Relaxed surfaces of LaSb3Na6 (R-3m)

Miller indices refer to the conventional cell with roughly a = 5.1 Å, c = 72.3 Å. A slab's termination, or an adsorbate's site, needn't be the most stable one. Unless it was free, the lattice is the bulk crystal's, which may come from another functional.

A (0001) slab (4 La, 24 Na and 12 Sb atoms), relaxed in r2SCAN with the first 26 atoms held:
40
Lattice="5.1036 0 0 0 8.8397 0 0 0 39.7876" pbc="T T F"
Na 2.552 1.473 12.137
Na 0 5.893 12.137
Na 0 2.947 13.242
Na 2.552 7.366 13.242
Sb 0 0 14.329
Sb 2.552 4.42 14.329
Na 2.552 1.473 15.358
Na 0 5.893 15.358
Na 0 2.947 16.463
Na 2.552 7.366 16.463
Na 0 0 17.718
Na 2.552 4.42 17.718
Sb 2.552 1.473 18.604
Sb 0 5.893 18.604
La 0 2.947 20.348
La 2.552 7.366 20.348
Sb 0 0 22.052
Sb 2.552 4.42 22.052
La 2.552 1.473 23.756
La 0 5.893 23.756
Sb 0 2.947 25.501
Sb 2.552 7.366 25.501
Na 0 0 26.386
Na 2.552 4.42 26.386
Na 2.552 1.473 27.642
Na 0 5.893 27.642
Na 0 8.81 8.364
Na 0 5.606 8.809
Na 2.552 1.825 8.919
Sb 2.552 7.466 9.803
Sb 0 2.861 10.112
Na 2.552 4.48 10.848
Na 0 8.816 11.21
Na 0 2.979 28.614
Na 2.552 7.285 28.953
Sb 0 0.071 29.61
Sb 2.552 4.311 29.999
Na 2.552 1.114 30.83
Na 0 6.181 30.969
Na 0 2.972 31.45

A (01-15) slab (12 La, 72 Na and 36 Sb atoms), relaxed in r2SCAN with the first 50 atoms held:
120
Lattice="10.2072 0 0 2.5518 25.2462 0 0 0 28.4721" pbc="T T F"
Na 5.104 16.891 11.901
Na 10.207 16.891 11.901
Na 2.552 12.323 12.048
Na 7.655 12.323 12.048
Sb 2.552 22.667 12.122
Sb 7.655 22.667 12.122
Na 5.104 7.764 12.197
Na 10.207 7.764 12.197
Na 2.552 3.197 12.344
Na 7.655 3.197 12.344
Na 2.552 15.404 12.987
Na 7.655 15.404 12.987
La 5.104 20.607 13.034
La 10.207 20.607 13.034
Na 5.104 10.861 13.142
Na 10.207 10.861 13.142
Na 2.552 6.278 13.284
Na 7.655 6.278 13.284
Na 5.104 1.566 13.387
Na 10.207 1.566 13.387
Sb 2.552 18.509 13.934
Sb 7.655 18.509 13.934
Sb 5.104 13.99 14.096
Sb 10.207 13.99 14.096
Sb 2.552 9.399 14.236
Sb 7.655 9.399 14.236
Sb 5.104 4.808 14.376
Sb 10.207 4.808 14.376
Sb 2.552 0.289 14.538
Sb 7.655 0.289 14.538
Na 5.104 17.232 15.085
Na 10.207 17.232 15.085
Na 2.552 12.52 15.188
Na 7.655 12.52 15.188
Na 5.104 7.937 15.33
Na 10.207 7.937 15.33
La 2.552 23.437 15.438
La 7.655 23.437 15.438
Na 2.552 3.394 15.485
Na 7.655 3.394 15.485
Na 2.552 15.601 16.128
Na 7.655 15.601 16.128
Na 5.104 11.034 16.275
Na 10.207 11.034 16.275
Sb 5.104 21.377 16.35
Sb 10.207 21.377 16.35
Na 2.552 6.475 16.425
Na 7.655 6.475 16.425
Na 5.104 1.907 16.572
Na 10.207 1.907 16.572
Na 9.737 0.172 7.802
Na 10.239 13.694 8.217
Sb 10.222 23.377 8.189
Na 7.603 9.196 8.323
Na 10.198 4.714 8.523
Na 5.109 16.62 8.522
Na 10.202 16.863 8.608
Na 2.807 12.046 8.761
Na 7.333 12.409 8.819
Na 4.871 7.473 8.901
Na 10.515 7.911 8.918
Na 2.779 3.017 9.126
Na 7.335 3.017 9.089
La 7.923 21.565 9.219
La 2.285 21.501 9.253
Sb 5.116 19.917 9.714
Sb 10.107 10.869 9.776
Sb 2.485 15.192 9.756
Sb 7.719 15.294 9.781
Sb 7.744 6.24 9.881
Sb 5.19 10.57 9.973
Sb 10.2 19.564 9.992
Sb 2.45 6.064 10.1
Sb 10.258 1.715 10.291
Sb 5.028 1.469 10.432
Na 2.645 18.195 10.595
Na 5.092 13.805 10.678
Na 7.561 18.261 10.674
Na 2.543 9.252 10.809
Na 5.113 4.709 10.987
Na 10.186 13.842 11.041
Na 7.703 9.26 11.156
La 10.166 24.766 11.191
Na 10.174 4.737 11.345
La 5.145 24.791 11.472
La 2.511 19.254 17.001
Na 5.137 14.061 17.127
Na 7.608 9.538 17.316
La 7.697 19.278 17.281
Na 5.125 4.956 17.431
Na 10.198 14.089 17.485
Na 2.56 9.546 17.663
Na 7.75 0.537 17.798
Na 10.218 4.993 17.794
Na 2.459 0.603 17.877
Sb 10.282 17.329 18.04
Sb 5.053 17.083 18.181
Sb 2.654 12.734 18.372
Sb 10.121 8.228 18.499
Sb 7.663 24.48 18.48
Sb 7.567 12.558 18.591
Sb 7.592 3.504 18.691
Sb 2.619 3.606 18.716
Sb 5.204 7.929 18.696
Sb 2.539 24.127 18.758
La 5.37 22.543 19.219
Na 2.325 15.781 19.346
La 9.94 22.48 19.254
Na 7.976 15.781 19.383
Na 4.796 10.887 19.554
Na 10.439 11.325 19.571
Na 7.977 6.389 19.653
Na 2.296 6.752 19.711
Na 5.109 1.935 19.864
Na 10.202 2.178 19.95
Na 5.113 14.084 19.949
Na 7.707 9.602 20.149
Na 5.071 5.104 20.255
Sb 7.64 20.668 20.283
Na 5.574 18.627 20.67

A (0001) slab (2 La, 12 Na and 6 Sb atoms), relaxed in r2SCAN with the first 12 atoms held:
20
Lattice="5.1036 0 0 -2.5518 4.4198 0 0 0 38.6828" pbc="T T F"
Na 2.552 1.473 12.12
Sb 0 2.947 13.2
Na 0 0 14.279
Na 2.552 1.473 15.358
Na 0 2.947 16.463
Sb 0 0 17.55
Na 2.552 1.473 18.579
Na 0 2.947 19.684
Na 0 0 20.939
Sb 2.552 1.473 21.825
La 0 2.947 23.569
Sb 0 0 25.273
Na 0 0 7.598
Sb 2.552 1.473 8.926
Na 0 2.947 9.673
Na 0 0 10.895
La 2.552 1.473 26.793
Na 0 0 28.809
Sb 0 2.947 28.927
Na 2.552 1.473 30.443

A (0 1 -1 11) slab (12 La, 72 Na and 36 Sb atoms), relaxed in r2SCAN with the first 46 atoms held:
120
Lattice="5.1036 0 0 0 58.1634 0 0 0 26.7206" pbc="T T F"
Na 0 19.478 11.49
Na 2.552 27.471 11.532
Na 2.552 48.56 11.49
Na 0 56.553 11.532
Na 2.552 11.652 11.561
Na 0 40.734 11.561
Sb 2.552 17.761 12.112
Na 0 25.608 12.055
Sb 0 46.843 12.112
Na 2.552 54.69 12.055
Na 0 9.914 12.168
Na 2.552 38.995 12.168
Na 2.552 8.05 12.692
Na 0 16.044 12.734
Na 2.552 23.87 12.663
Na 0 37.132 12.692
Na 2.552 45.125 12.734
Na 0 52.952 12.663
Sb 0 22.194 13.313
Sb 2.552 51.276 13.313
Sb 0 6.494 13.422
Na 2.552 14.327 13.356
Sb 2.552 35.576 13.422
Na 0 43.408 13.356
La 2.552 4.225 13.673
La 0 33.306 13.673
Sb 0 1.989 13.947
Na 2.552 20.471 13.93
Sb 2.552 31.07 13.947
Na 0 49.552 13.93
Na 0 12.588 13.963
Na 2.552 41.67 13.963
La 0 28.834 14.22
La 2.552 57.916 14.22
Na 0 18.732 14.538
Sb 2.552 26.565 14.472
Na 2.552 47.814 14.538
Sb 0 55.647 14.472
Sb 2.552 10.865 14.581
Sb 0 39.946 14.581
Na 0 9.189 15.231
Na 2.552 17.015 15.16
Na 0 25.008 15.202
Na 2.552 38.271 15.231
Na 0 46.097 15.16
Na 2.552 54.09 15.202
Na 2.552 19.203 7.092
Na 0 48.283 7.099
Na 2.552 22.489 7.71
Na 0 51.601 7.664
Na 0 31.275 8.093
Sb 0 20.32 8.271
Sb 2.552 49.39 8.276
Na 0 25.923 8.599
Na 2.552 27.995 8.635
Na 0 57.111 8.694
Na 2.552 12.293 8.763
Na 0 41.412 8.772
Na 2.552 55.123 8.77
Na 0 10.153 8.89
Na 2.552 39.282 8.903
Na 0 17.405 9.525
Na 2.552 46.499 9.506
Sb 2.552 24.903 9.66
Sb 0 53.927 9.668
Sb 2.552 8.826 9.768
Sb 0 37.94 9.764
Na 0 22.921 10.196
Na 2.552 52.033 10.154
La 0 6.472 10.3
Na 2.552 15.192 10.314
Na 2.552 20.529 10.275
Sb 0 33.435 10.306
La 2.552 35.606 10.288
Na 0 44.296 10.318
Na 0 49.687 10.255
Sb 2.552 4.289 10.381
Sb 0 29.101 10.399
Sb 0 13.351 10.502
Sb 2.552 42.445 10.528
Sb 2.552 58.096 10.532
La 0 2.136 10.802
La 2.552 31.222 10.867
Na 0 52.327 15.76
Sb 0 15.154 15.912
Sb 2.552 44.234 15.988
Na 2.552 13.484 16.349
Na 0 42.514 16.35
Na 0 21.793 16.368
Na 0 5.76 16.52
Na 2.552 8.08 16.457
Na 2.552 34.854 16.52
Na 0 37.094 16.461
Na 2.552 50.569 16.555
Sb 0 33.196 16.917
Sb 2.552 4.037 16.967
Sb 2.552 19.639 16.994
Sb 0 48.673 17.003
La 0 1.992 17.121
Na 0 11.364 17.098
La 2.552 31.078 17.138
Na 2.552 40.424 17.133
Sb 0 28.972 17.393
Sb 2.552 57.91 17.427
La 0 55.673 17.641
La 2.552 26.575 17.656
Na 2.552 16.578 17.886
Na 0 45.486 17.862
Sb 2.552 53.443 18.109
Sb 0 24.636 18.229
Na 2.552 47.791 18.216
Sb 0 8.423 18.409
Na 0 19.212 18.439
Sb 2.552 37.507 18.411
Na 2.552 22.754 18.474
Na 0 51.708 18.95
Na 2.552 6.296 19.098
Na 0 35.371 19.118
Na 2.552 9.61 19.521
Na 0 38.688 19.523

A (01-18) slab (12 La, 72 Na and 36 Sb atoms), relaxed in r2SCAN with the first 44 atoms held:
120
Lattice="10.2072 0 0 0 26.8705 0 0 0 27.5559" pbc="T T F"
Na 2.552 23.503 11.792
Na 7.655 23.503 11.792
Na 2.552 17.195 11.992
Na 7.655 17.195 11.992
Na 0 7.466 12.162
Na 5.104 7.466 12.162
Na 0 1.158 12.362
Na 5.104 1.158 12.362
Na 0 21.864 12.631
Na 5.104 21.864 12.631
Na 2.552 5.692 12.935
Na 7.655 5.692 12.935
Sb 0 15.752 12.927
Sb 5.104 15.752 12.927
Na 2.552 26.412 13.212
Na 7.655 26.412 13.212
La 2.552 13.539 13.486
La 7.655 13.539 13.486
Sb 2.552 20.241 13.479
Sb 7.655 20.241 13.479
Na 0 4.053 13.774
Na 5.104 4.053 13.774
Sb 0 11.361 14.063
Sb 5.104 11.361 14.063
Sb 0 24.796 14.063
Sb 5.104 24.796 14.063
Na 0 18.669 14.351
Na 5.104 18.669 14.351
Sb 2.552 2.481 14.647
Sb 7.655 2.481 14.647
La 2.552 9.183 14.639
La 7.655 9.183 14.639
Na 2.552 23.18 14.913
Na 7.655 23.18 14.913
Sb 0 6.97 15.198
Sb 5.104 6.97 15.198
Na 2.552 17.03 15.19
Na 7.655 17.03 15.19
Na 0 0.858 15.494
Na 5.104 0.858 15.494
Na 0 21.564 15.764
Na 5.104 21.564 15.764
Na 0 15.256 15.964
Na 5.104 15.256 15.964
Na 0.008 19.261 7.954
Na 5.097 19.259 7.954
Na 0.035 25.491 8.136
Na 5.069 25.499 8.136
Na 2.153 10.778 8.196
Na 8.048 10.784 8.188
Na 2.556 23.38 8.358
Na 7.652 23.493 8.476
Na 2.547 3.096 8.652
Sb 2.551 17.469 9.007
Sb 7.657 17.476 9.011
Na 5.445 1.75 9.092
Na 9.864 1.746 9.103
Na 10.14 7.814 9.062
Na 5.165 7.593 9.224
Na 7.69 5.614 9.537
Sb 0.011 22.271 9.454
Sb 5.094 22.26 9.463
Sb 2.553 0.046 9.591
La 0.003 15.455 9.743
La 5.101 15.462 9.748
Na 2.505 6.056 9.799
Sb 7.652 26.624 9.812
Na 2.547 20.569 10.097
Na 7.661 20.581 10.065
Sb 2.562 13.147 10.181
Sb 7.648 13.144 10.175
Sb 0.076 4.52 10.518
Sb 5.02 4.542 10.468
Sb 7.625 8.837 10.822
Sb 2.587 8.923 10.888
La 5.114 11.133 10.971
La 10.201 11.136 10.972
Na 0.018 25.115 10.981
Na 5.084 25.11 10.98
Na -0.001 19.016 11.194
Na 5.103 19.018 11.189
Na 7.654 2.817 11.381
Na 2.552 2.796 11.561
Na 2.498 5.197 16.187
Na 7.711 5.195 16.188
Na 7.713 19.893 16.546
Sb 7.709 13.756 16.812
Sb 2.508 13.843 16.873
Na 2.549 19.865 16.895
Na 0.006 24.79 17.106
La 0.015 11.634 17.201
La 5.093 11.725 17.245
Na 5.027 24.685 17.273
Sb 5.192 18.352 17.441
Na 2.451 1.43 17.505
Na 7.738 1.42 17.495
Sb 10.107 17.989 17.671
Sb 2.573 9.669 17.804
Sb 7.64 9.668 17.802
Sb 2.399 22.833 18.076
Na 5.111 3.744 18.251
Na 7.292 16.41 18.342
Sb 7.791 22.569 18.283
La 5.109 7.394 18.356
La 10.204 7.361 18.355
Na 2.838 16.817 18.479
Na 10.205 3.665 18.933
Na 0.072 15.091 18.852
Sb 5.101 0.717 18.987
Na 0.29 20.833 19.008
Na 4.891 21.446 19.077
Sb 10.177 0.446 19.24
Sb 2.565 5.489 19.196
Sb 7.645 5.49 19.199
Na 7.549 19.514 19.369
Na 7.381 25.59 19.516
Na 2.769 25.669 19.535
Na 10.195 24.006 19.95
Na 2.813 2.433 20.497
Na 7.438 2.372 20.489
